Relaxed point defects in LiAlO2 (R-3m)

Each is one defect in a periodic cell, named by the atoms that it adds and removes. Nearby atoms may have rearranged, and its site needn't be the most stable one. Unless it was free, the lattice is the bulk crystal's, which may come from another functional.

One O vacancy (Al22Li22O43, charge -2), loosely relaxed in r2SCAN:
87
Lattice="-1.3984 -0.8074 9.4409 -8.3907 1.6148 -4.7204 2.7969 -8.0739 -4.7204" pbc="T T T"
Li -5.586 -6.431 -9.357
Al -6.973 -2.461 -7.095
Al -5.601 -5.224 -6.772
O -4.19 -4.036 -6.053
O -2.538 -6.431 -6.05
Li -4.015 -5.675 -4.76
Li -1.316 -5.657 -4.74
Li -5.606 -3.253 -4.739
Li -7 -0.79 -4.699
O 1.331 -7.244 -3.47
O -4.214 -7.258 -3.38
O -1.443 -7.262 -3.399
O -5.59 -4.841 -3.387
O -2.792 -4.833 -3.388
O -0.012 -4.843 -3.376
O -6.982 -2.426 -3.39
O -4.186 -2.423 -3.383
O -5.566 -0.002 -3.35
Al -5.592 -6.452 -2.367
Al -2.807 -6.461 -2.371
Al 0.005 -6.487 -2.363
Al -6.983 -4.033 -2.373
Al -4.194 -4.042 -2.375
Al -1.392 -4.041 -2.363
Al -5.584 -1.618 -2.361
Al -2.786 -1.622 -2.36
Al -6.935 0.854 -2.265
O -6.971 -5.642 -1.354
O -4.189 -5.644 -1.368
O -1.422 -5.636 -1.359
O -5.576 -3.241 -1.359
O -2.796 -3.232 -1.352
O 1.377 -5.635 -1.325
O -0.009 -3.23 -1.344
O -6.961 -0.888 -1.335
O -4.165 -0.829 -1.345
O -1.393 -0.82 -1.345
Li -8.384 0.323 -0.16
Li -4.22 -7.27 -0.003
Li 1.215 -7.286 -0.025
Li -1.458 -7.246 -0.02
Li -2.809 -4.845 -0.006
Li 0 -4.825 -0.014
Li -7.016 -2.404 0.008
Li -4.211 -2.432 0
Li -1.378 -2.391 0.038
Li -5.597 0.032 -0.026
Li -2.778 0.001 0.015
Li -5.663 -4.857 0.062
O -5.515 -6.435 1.235
O -2.748 -6.453 1.301
O 0.013 -6.454 1.33
O -6.999 -3.985 1.315
O -4.191 -4.035 1.338
O -1.391 -4.035 1.324
O -5.619 -1.614 1.334
O -8.409 -1.625 1.354
O -2.822 -1.61 1.376
O 0 -1.622 1.38
Al -2.735 -8.075 2.346
Al -4.201 -5.679 2.342
Al -1.384 -5.647 2.346
Al -5.634 -3.274 2.342
Al -7.029 -0.813 2.342
Al 0.025 -8.072 2.372
Al -2.809 -3.233 2.358
Al 0.003 -3.212 2.369
Al -4.266 -0.817 2.352
Al -1.454 -0.764 2.473
O -1.327 -7.265 3.351
O 0.011 -4.852 3.357
O -2.785 -4.843 3.351
O -1.426 -2.497 3.387
O -7.006 -2.423 3.382
O -4.234 -2.443 3.371
O -8.409 -0.001 3.371
O -5.68 -0.002 3.363
O -3.069 0.026 3.407
Li -4.194 -4.038 4.694
Li -1.371 -4.003 4.715
Li -5.608 -1.634 4.697
Li -2.799 -1.582 4.701
Li 0.072 -6.475 4.777
O -2.799 -3.231 6.062
O -4.175 -0.819 6.064
O -1.406 -0.802 6.083
Al -1.394 -2.428 7.077

One O vacancy (Al22Li22O43, charge -4), loosely relaxed in r2SCAN:
87
Lattice="-1.3984 -0.8074 9.4409 -8.3907 1.6148 -4.7204 2.7969 -8.0739 -4.7204" pbc="T T T"
Al -5.543 -4.93 -7.232
O -2.716 -6.469 -6.091
Al -4.886 -6.831 -5.974
O -4.017 -3.806 -6.019
Li -1.445 -5.709 -4.779
Li -5.617 -3.218 -4.798
Li -4.162 -5.121 -4.64
Li -6.976 -0.732 -4.581
Li -8.235 1.519 -4.579
O 1.287 -7.173 -3.57
O -5.441 -0.112 -3.502
O -1.425 -7.252 -3.379
O -2.785 -4.83 -3.354
O -0.027 -4.82 -3.415
O -6.979 -2.466 -3.41
O -4.158 -2.449 -3.361
O -5.568 -4.795 -3.331
Al -5.564 -6.47 -2.407
Al 0.02 -6.46 -2.407
Al -6.987 -4.039 -2.383
Al -1.398 -4.042 -2.373
Al -5.618 -1.558 -2.398
Al -2.794 -1.607 -2.369
Al -4.263 0.78 -2.425
Al -2.785 -6.467 -2.302
Al -4.19 -4.014 -2.318
O -0.015 -8.03 -1.384
O -6.977 -5.653 -1.39
O -1.395 -5.642 -1.357
O 1.344 -5.604 -1.391
O -0.019 -3.254 -1.368
O -4.176 -0.82 -1.355
O -4.169 -5.609 -1.333
O -5.575 -3.222 -1.331
O -2.785 -3.224 -1.336
O -6.974 -0.95 -1.338
O -1.422 -0.826 -1.339
Li 1.661 -7.391 -0.218
Li -5.55 -4.79 -0.052
Li -1.351 -7.288 -0.008
Li -2.829 -4.889 0.032
Li 0.013 -4.866 -0.015
Li -1.444 -2.5 -0.016
Li -6.975 -2.4 -0.029
Li -4.204 -2.367 0.003
Li -2.791 0.016 -0.042
Li -5.75 0.082 -0.008
Li -4.267 -7.321 0.128
O -5.505 -6.217 1.102
O -0.155 -1.837 1.112
O -2.781 -6.487 1.29
O 0.011 -6.483 1.317
O -1.422 -4.126 1.297
O -6.987 -3.989 1.342
O -4.162 -3.963 1.303
O -2.801 -1.61 1.34
O -8.393 -1.622 1.391
O -5.587 -1.596 1.369
O -6.916 0.75 1.57
Al -1.273 -0.833 2.243
Al -1.411 -5.689 2.32
Al -2.795 -3.276 2.334
Al -5.556 -3.198 2.347
Al 0.011 -3.187 2.334
Al 0.01 -8.086 2.353
Al -4.271 -5.711 2.353
Al -8.387 -3.234 2.351
Al -6.973 -0.813 2.447
Al -4.163 -0.786 2.361
O -1.389 -7.291 3.327
O -2.806 -4.919 3.338
O 0.004 -4.907 3.347
O -1.479 -2.685 3.403
O -6.988 -2.419 3.382
O -4.147 -2.363 3.375
O -8.406 -0.024 3.432
O -5.527 -0.024 3.452
Li -2.759 -1.558 4.639
Li 0.011 -6.484 4.661
Li -1.444 -4.168 4.655
Li -4.129 -3.927 4.68
Li -5.55 -1.612 4.722
Li -0.364 -1.915 4.793
O -4.15 -0.828 6.046
O -2.796 -3.239 6.07
O -1.414 -0.865 6.131
Al -1.407 -2.436 7.151

One O vacancy (Al22Li22O43, charge -3, atomic moments summing to 0.5 μB), loosely relaxed in r2SCAN:
87
Lattice="-1.3984 -0.8074 9.4409 -8.3907 1.6148 -4.7204 2.7969 -8.0739 -4.7204" pbc="T T T"
Al -5.504 -4.866 -7.124
O -2.769 -6.488 -6.066
O -4.063 -3.824 -6.049
Li -1.43 -5.704 -4.767
Li -5.616 -3.184 -4.773
Li -4.155 -5.186 -4.67
Li -6.985 -0.712 -4.593
Li -8.265 1.546 -4.564
O 1.364 -7.23 -3.457
O -5.453 -0.099 -3.493
O -1.4 -7.255 -3.385
O -5.574 -4.822 -3.354
O -2.784 -4.831 -3.368
O -0.01 -4.838 -3.409
O -6.986 -2.446 -3.395
O -4.169 -2.446 -3.372
O -4.151 -7.291 -3.245
Al -5.574 -6.463 -2.367
Al 0.036 -6.465 -2.381
Al -6.993 -4.038 -2.385
Al -1.394 -4.044 -2.376
Al -5.618 -1.554 -2.4
Al -2.799 -1.61 -2.372
Al -4.264 0.777 -2.412
Al -2.787 -6.461 -2.335
Al -4.193 -4.015 -2.335
O -0.017 -8.044 -1.367
O -6.985 -5.648 -1.379
O -1.392 -5.647 -1.36
O 1.375 -5.607 -1.372
O -0.014 -3.249 -1.372
O -4.182 -0.82 -1.35
O -1.414 -0.82 -1.353
Al -7.544 1.125 -1.382
O -4.174 -5.618 -1.346
O -5.588 -3.216 -1.348
O -2.787 -3.227 -1.344
O -6.985 -0.864 -1.335
Li 1.694 -7.43 -0.192
Li -1.361 -7.282 -0.006
Li -2.819 -4.882 0.018
Li 0.011 -4.865 -0.01
Li -5.569 -4.801 -0.034
Li -1.433 -2.481 -0.019
Li -6.99 -2.403 -0.035
Li -4.191 -2.389 -0.007
Li -5.619 0.011 0.011
Li -2.757 0.004 -0.02
Li -4.273 -7.321 0.126
O -5.528 -6.24 1.143
O -0.152 -1.803 1.139
O -2.795 -6.491 1.314
O -0.001 -6.475 1.331
O -1.425 -4.119 1.303
O -6.988 -3.986 1.339
O -4.172 -3.977 1.301
O -5.588 -1.587 1.344
O -2.807 -1.616 1.343
O -8.398 -1.616 1.371
Al 0.006 -8.08 2.348
Al -4.255 -5.701 2.337
Al -1.412 -5.684 2.335
Al -2.811 -3.279 2.33
Al -5.568 -3.181 2.336
Al -0.007 -3.194 2.326
Al -1.312 -0.865 2.305
Al -8.384 -3.228 2.35
Al -6.982 -0.798 2.403
Al -4.167 -0.787 2.358
O -1.397 -7.291 3.346
O -2.823 -4.92 3.344
O 0.005 -4.885 3.351
O -1.496 -2.671 3.395
O -6.991 -2.399 3.368
O -4.172 -2.369 3.367
O -8.398 -0.007 3.407
O -5.555 -0.003 3.406
Li 0.031 -6.495 4.7
Li -1.447 -4.157 4.661
Li -4.152 -3.939 4.676
Li -5.573 -1.601 4.71
Li -2.791 -1.581 4.661
Li -0.353 -1.898 4.771
O -4.159 -0.823 6.049
O -2.797 -3.237 6.063
O -1.398 -0.843 6.103
Al -1.406 -2.431 7.132

One O vacancy (Al22Li22O43, charge -1, atomic moments summing to 0.5 μB), loosely relaxed in r2SCAN:
87
Lattice="-1.3984 -0.8074 9.4409 -8.3907 1.6148 -4.7204 2.7969 -8.0739 -4.7204" pbc="T T T"
Al -5.647 -4.945 -7.031
O -2.644 -6.419 -6.058
O -4.198 -4.055 -6.056
Li 2.791 -8.072 -4.691
Li -4.14 -5.679 -4.736
Li -1.375 -5.655 -4.733
Li -5.605 -3.247 -4.733
Li -6.996 -0.79 -4.691
O 1.305 -7.218 -3.507
O -1.434 -7.266 -3.381
O -5.589 -4.851 -3.389
O -2.804 -4.844 -3.378
O -0.021 -4.827 -3.385
O -6.986 -2.435 -3.393
O -4.193 -2.425 -3.382
O -4.196 -7.277 -3.344
O -5.594 0.004 -3.343
Al -5.593 -6.462 -2.368
Al -2.805 -6.464 -2.354
Al -0.013 -6.461 -2.381
Al -6.986 -4.04 -2.373
Al -4.194 -4.045 -2.367
Al -1.404 -4.035 -2.365
Al 1.393 -4.043 -2.364
Al -5.587 -1.625 -2.363
Al -2.793 -1.617 -2.365
Al -7.003 0.826 -2.227
O -6.983 -5.654 -1.359
O -1.416 -5.643 -1.353
O -5.578 -3.256 -1.354
O -1.396 -0.809 -1.356
O -4.199 -5.653 -1.346
O 1.345 -5.607 -1.341
O -2.797 -3.229 -1.348
O -0.013 -3.218 -1.348
O -6.955 -0.932 -1.328
O -4.176 -0.818 -1.348
Li -4.22 -7.278 0.026
Li -1.411 -7.261 -0.016
Li 1.345 -7.24 -0.034
Li -5.617 -4.867 0.025
Li -2.801 -4.845 -0.002
Li -0.003 -4.827 -0.01
Li -6.986 -2.437 -0.003
Li -4.198 -2.425 0.001
Li -1.391 -2.398 0.022
Li -8.339 0.022 -0.023
Li -5.61 0.02 -0.012
Li -2.803 0.003 -0.006
O 0.011 -6.458 1.326
O -2.777 -6.446 1.313
O -4.194 -4.036 1.347
O -1.39 -4.025 1.342
O -5.58 -6.461 1.352
O -7.001 -4.054 1.36
O -8.391 -1.619 1.351
O -5.602 -1.628 1.35
O -2.794 -1.603 1.36
O 0.01 -1.618 1.36
Al -2.776 -8.07 2.348
Al -1.392 -5.648 2.345
Al 0.009 -8.073 2.351
Al -4.187 -5.656 2.361
Al -5.606 -3.256 2.363
Al -2.789 -3.21 2.361
Al 0.012 -3.22 2.366
Al -6.997 -0.814 2.37
Al -4.211 -0.813 2.357
Al -1.367 -0.722 2.394
O -1.367 -7.262 3.345
O 0.001 -4.857 3.362
O -2.78 -4.824 3.364
O -6.998 -2.426 3.381
O -4.205 -2.432 3.378
O -1.389 -2.409 3.386
O -8.403 -0.004 3.379
O -5.617 -0.009 3.387
O -2.892 0.015 3.381
Li 0.004 -6.466 4.718
Li -4.196 -4.043 4.711
Li -1.391 -4.025 4.713
Li -5.597 -1.622 4.716
Li -2.792 -1.597 4.707
O -2.801 -3.228 6.058
O -4.19 -0.812 6.056
O -1.395 -0.809 6.057
Al -1.401 -2.423 7.077
